Relaxed structures from a DFT study of a free-standing (110) film of 3 cation layers cut from polar orthorhombic (Pca21) Hf0.5Zr0.5O2; polar axis c, Hf and Zr in alternate planes, bare

They can include metastable forms, forms that only their symmetry keeps from distorting, and reference structures, such as a clean host or a free molecule. Many lattices were held, and may come from another functional. Learned potentials proposed many of the starting structures, and made any amorphous part.

A film (3 Hf, 12 O and 3 Zr atoms), relaxed in r2SCAN+rVV10:
18
Lattice="5.0607 0 0 0 7.2744 0 0 0 18.7" pbc="T T F"
O 0.052 5.282 7.024
O 2.951 0.819 7.184
O 2.472 5.39 7.183
Zr 1.25 3.665 7.384
Hf 1.334 7.061 7.54
O 0.457 1.762 7.646
O 3.088 3.261 8.196
Hf 3.778 5.222 8.725
Zr 3.733 1.482 9.005
O 0.545 4.099 9.203
O 5.01 6.924 9.167
O 2.467 6.913 9.314
O 3.146 4.476 10.489
O 2.436 1.802 10.718
Zr 1.142 0.148 10.813
O 5.037 1.784 10.769
Hf 1.425 3.722 10.911
O 0.952 5.572 11.676

A film (3 Hf, 12 O and 3 Zr atoms), relaxed in r2SCAN+rVV10:
18
Lattice="5.0607 0 0 0 7.2744 0 0 0 19.3" pbc="T T F"
O 1.839 1.699 7.008
O 4.526 6.183 7.427
O 1.944 5.215 7.881
Hf 0.919 0.121 7.958
Zr 1.212 3.254 8.007
O 4.831 1.804 8.376
Hf 3.536 5.617 9.07
O 2.43 0.156 9.391
O 2.34 3.024 9.65
O 4.923 4.123 9.645
O 4.967 7.024 9.893
Zr 3.833 1.627 10.228
O 2.521 5.336 10.886
Hf 1.059 3.928 11.217
O 0.371 2.002 11.446
Zr 1.391 7.039 11.384
O 2.883 0.958 11.867
O 0.464 5.459 12.292

A film (3 Hf, 12 O and 3 Zr atoms), relaxed in r2SCAN+rVV10:
18
Lattice="5.0607 0 0 0 7.2744 0 0 0 19.3" pbc="T T F"
O 1.992 1.632 7.009
O 4.65 4.438 7.428
Zr 1.068 3.231 7.908
O 2.097 5.466 7.879
Hf 1.369 0.108 8.071
O 4.984 1.542 8.392
Hf 3.685 5.046 9.078
O 2.558 3.223 9.398
O 2.515 0.335 9.665
O 0.038 6.512 9.656
O 0.035 3.631 9.902
Zr 3.98 1.764 10.236
O 2.67 5.283 10.9
Hf 1.536 3.587 11.337
Zr 1.217 6.711 11.278
O 0.526 1.411 11.442
O 3.007 2.392 11.869
O 0.613 5.15 12.291
